Relaxed structures from a DFT study of RuCp2 adsorbed on bare Cu(111)

They can include metastable forms and reference structures, such as a clean host or a free molecule. Learned potentials proposed many of the starting structures, and made any amorphous part.

A slab (C10Cu64H10Ru), relaxed in r2SCAN+rVV10 with the first 32 atoms held:
85
Lattice="10.07 0 0 -5.035 8.7209 0 0 0 27" pbc="T T F"
Cu 0 1.454 5
Cu 2.518 1.454 5
Cu 5.035 1.454 5
Cu 7.553 1.454 5
Cu -1.259 3.634 5
Cu 1.259 3.634 5
Cu 3.776 3.634 5
Cu 6.294 3.634 5
Cu -2.518 5.814 5
Cu 0 5.814 5
Cu 2.518 5.814 5
Cu 5.035 5.814 5
Cu -3.776 7.994 5
Cu -1.259 7.994 5
Cu 1.259 7.994 5
Cu 3.776 7.994 5
Cu 1.259 0.727 7.056
Cu 3.776 0.727 7.056
Cu 6.294 0.727 7.056
Cu 8.811 0.727 7.056
Cu 0 2.907 7.056
Cu 2.518 2.907 7.056
Cu 5.035 2.907 7.056
Cu 7.553 2.907 7.056
Cu -1.259 5.087 7.056
Cu 1.259 5.087 7.056
Cu 3.776 5.087 7.056
Cu 6.294 5.087 7.056
Cu -2.518 7.267 7.056
Cu 0 7.267 7.056
Cu 2.518 7.267 7.056
Cu 5.035 7.267 7.056
Cu 2.477 0.02 9.09
Cu 4.997 0.023 9.095
Cu 7.517 0.02 9.093
Cu 10.032 0.019 9.092
Cu 1.221 2.204 9.098
Cu 3.74 2.201 9.095
Cu 6.254 2.201 9.096
Cu 8.773 2.204 9.1
Cu -0.039 4.383 9.121
Cu 2.478 4.38 9.099
Cu 4.997 4.384 9.091
Cu 7.516 4.381 9.1
Cu -1.295 6.561 9.1
Cu 1.219 6.562 9.101
Cu 3.74 6.563 9.092
Cu 6.254 6.563 9.091
Cu -0.047 1.468 11.112
Cu 2.475 1.475 11.123
Cu 4.985 1.482 11.134
Cu 7.497 1.475 11.122
Cu -1.321 3.651 11.139
Cu 1.223 3.652 11.137
Cu 3.736 3.658 11.124
Cu 6.234 3.659 11.123
Cu -2.577 5.847 11.113
Cu 2.48 5.846 11.113
Cu 4.987 5.841 11.129
Cu -0.048 5.86 11.142
Cu -3.825 8.021 11.129
Cu -1.311 8.033 11.121
Cu 1.213 8.031 11.121
Cu 3.729 8.02 11.13
H 8.525 2.659 13.948
C 0.564 3.432 13.944
C -0.869 3.501 13.932
C 1.072 4.772 13.93
C -1.246 4.885 13.915
H 2.115 5.056 13.932
H -2.256 5.268 13.903
C -0.046 5.671 13.907
H 0.006 6.75 13.908
H 1.155 2.528 13.963
Ru -0.116 4.476 15.73
C -0.89 3.552 17.545
C 1.045 4.816 17.542
C -1.264 4.931 17.526
H 2.086 5.098 17.545
H -2.272 5.315 17.514
C -0.068 5.712 17.524
H -0.014 6.79 17.509
H 1.126 2.578 17.569
H -1.567 2.712 17.55
C 0.536 3.481 17.555

A slab (C10Cu64H10Ru), relaxed in rev-vdW-DF2 with the first 32 atoms held:
85
Lattice="10.204 0 0 -5.102 8.8369 0 0 0 27.3591" pbc="T T F"
Cu 0 1.473 5.066
Cu 2.551 1.473 5.066
Cu 5.102 1.473 5.066
Cu 7.653 1.473 5.066
Cu -1.276 3.682 5.066
Cu 1.276 3.682 5.066
Cu 3.826 3.682 5.066
Cu 6.378 3.682 5.066
Cu -2.551 5.891 5.066
Cu 0 5.891 5.066
Cu 2.551 5.891 5.066
Cu 5.102 5.891 5.066
Cu -3.826 8.1 5.066
Cu -1.276 8.1 5.066
Cu 1.276 8.1 5.066
Cu 3.826 8.1 5.066
Cu 1.276 0.737 7.15
Cu 3.826 0.737 7.15
Cu 6.378 0.737 7.15
Cu 8.928 0.737 7.15
Cu 0 2.946 7.15
Cu 2.551 2.946 7.15
Cu 5.102 2.946 7.15
Cu 7.653 2.946 7.15
Cu -1.276 5.155 7.15
Cu 1.276 5.155 7.15
Cu 3.826 5.155 7.15
Cu 6.378 5.155 7.15
Cu -2.551 7.364 7.15
Cu 0 7.364 7.15
Cu 2.552 7.364 7.15
Cu 5.102 7.364 7.15
Cu 2.515 0.02 9.211
Cu 5.068 0.022 9.214
Cu 7.621 0.02 9.214
Cu 10.17 0.018 9.213
Cu 1.242 2.23 9.216
Cu 3.793 2.229 9.215
Cu 6.342 2.229 9.216
Cu 8.894 2.23 9.217
Cu -0.034 4.44 9.231
Cu 2.517 4.437 9.216
Cu 5.068 4.44 9.212
Cu 7.619 4.438 9.216
Cu -1.309 6.648 9.216
Cu 1.24 6.648 9.218
Cu 3.794 6.649 9.213
Cu 6.341 6.649 9.212
Cu -0.041 1.49 11.267
Cu 2.513 1.494 11.275
Cu 5.059 1.499 11.283
Cu 7.608 1.495 11.276
Cu -1.326 3.702 11.277
Cu 1.244 3.7 11.279
Cu 3.791 3.705 11.274
Cu 6.329 3.706 11.275
Cu -2.602 5.92 11.261
Cu -0.043 5.929 11.283
Cu 2.517 5.92 11.264
Cu 5.06 5.916 11.28
Cu -3.869 8.125 11.28
Cu -1.321 8.134 11.271
Cu 1.235 8.134 11.271
Cu 3.786 8.125 11.28
H -0.575 6.818 14.14
C 0.927 3.793 14.245
H -2.318 4.735 14.202
C -1.232 4.66 14.212
C 1.026 5.227 14.198
C -0.309 5.763 14.17
H 1.948 5.805 14.174
H -0.874 2.434 14.284
H 1.762 3.095 14.273
C -0.468 3.443 14.256
Ru -0.017 4.644 16.026
H -2.327 4.838 17.828
C -1.242 4.778 17.83
C 1 5.374 17.817
C -0.337 5.89 17.793
H 1.913 5.965 17.803
H -0.617 6.94 17.756
H -0.856 2.562 17.919
H 1.765 3.258 17.903
C -0.463 3.575 17.878
C 0.923 3.943 17.87

A slab (C10Cu64H10Ru), relaxed in vdW-DF2 with the first 32 atoms held:
85
Lattice="10.6168 0 0 -5.3084 9.1944 0 0 0 28.4661" pbc="T T F"
Cu 0 1.533 5.271
Cu 2.655 1.533 5.271
Cu 5.308 1.533 5.271
Cu 7.963 1.533 5.271
Cu -1.327 3.831 5.271
Cu 1.327 3.831 5.271
Cu 3.981 3.831 5.271
Cu 6.636 3.831 5.271
Cu -2.655 6.13 5.271
Cu 0 6.13 5.271
Cu 2.655 6.13 5.271
Cu 5.308 6.13 5.271
Cu -3.981 8.428 5.271
Cu -1.327 8.428 5.271
Cu 1.327 8.428 5.271
Cu 3.981 8.428 5.271
Cu 1.327 0.766 7.439
Cu 3.981 0.766 7.439
Cu 6.636 0.766 7.439
Cu 9.289 0.766 7.439
Cu 0 3.065 7.439
Cu 2.655 3.065 7.439
Cu 5.308 3.065 7.439
Cu 7.963 3.065 7.439
Cu -1.327 5.363 7.439
Cu 1.327 5.363 7.439
Cu 3.981 5.363 7.439
Cu 6.636 5.363 7.439
Cu -2.655 7.662 7.439
Cu 0 7.662 7.439
Cu 2.655 7.662 7.439
Cu 5.308 7.662 7.439
Cu 2.63 0.013 9.586
Cu 5.285 0.016 9.587
Cu 7.941 0.015 9.588
Cu 10.594 0.012 9.587
Cu 1.305 2.311 9.586
Cu 3.959 2.312 9.588
Cu 6.612 2.313 9.589
Cu 9.267 2.311 9.587
Cu -0.022 4.612 9.593
Cu 2.633 4.611 9.587
Cu 5.286 4.612 9.587
Cu 7.939 4.611 9.587
Cu -1.352 6.911 9.586
Cu 1.306 6.911 9.586
Cu 3.961 6.911 9.587
Cu 6.611 6.911 9.587
Cu -0.022 1.541 11.736
Cu 2.634 1.544 11.744
Cu 5.286 1.547 11.748
Cu 7.94 1.546 11.745
Cu -1.354 3.842 11.734
Cu 1.312 3.838 11.731
Cu 3.964 3.844 11.742
Cu 6.611 3.846 11.746
Cu -2.682 6.146 11.736
Cu 2.637 6.145 11.732
Cu 5.286 6.143 11.747
Cu -0.024 6.155 11.728
Cu -4.004 8.442 11.747
Cu -1.352 8.448 11.741
Cu 1.306 8.448 11.738
Cu 3.959 8.442 11.746
H 2.382 5.617 15.022
H 0.176 7.184 15.025
H -1.13 3.006 15.129
H 1.574 3.035 15.088
C -0.506 3.886 15.117
C 0.931 3.901 15.093
C -0.966 5.248 15.097
C 1.361 5.273 15.061
H -1.995 5.57 15.088
C 0.188 6.106 15.059
Ru 0.231 4.923 16.976
C 1.43 5.318 18.84
H 2.461 5.632 18.829
C 0.285 6.184 18.84
H 0.305 7.262 18.828
H -1.125 3.13 18.939
H 1.577 3.078 18.898
C -0.475 3.989 18.899
C 0.96 3.962 18.876
C -0.893 5.363 18.876
H -1.911 5.716 18.897
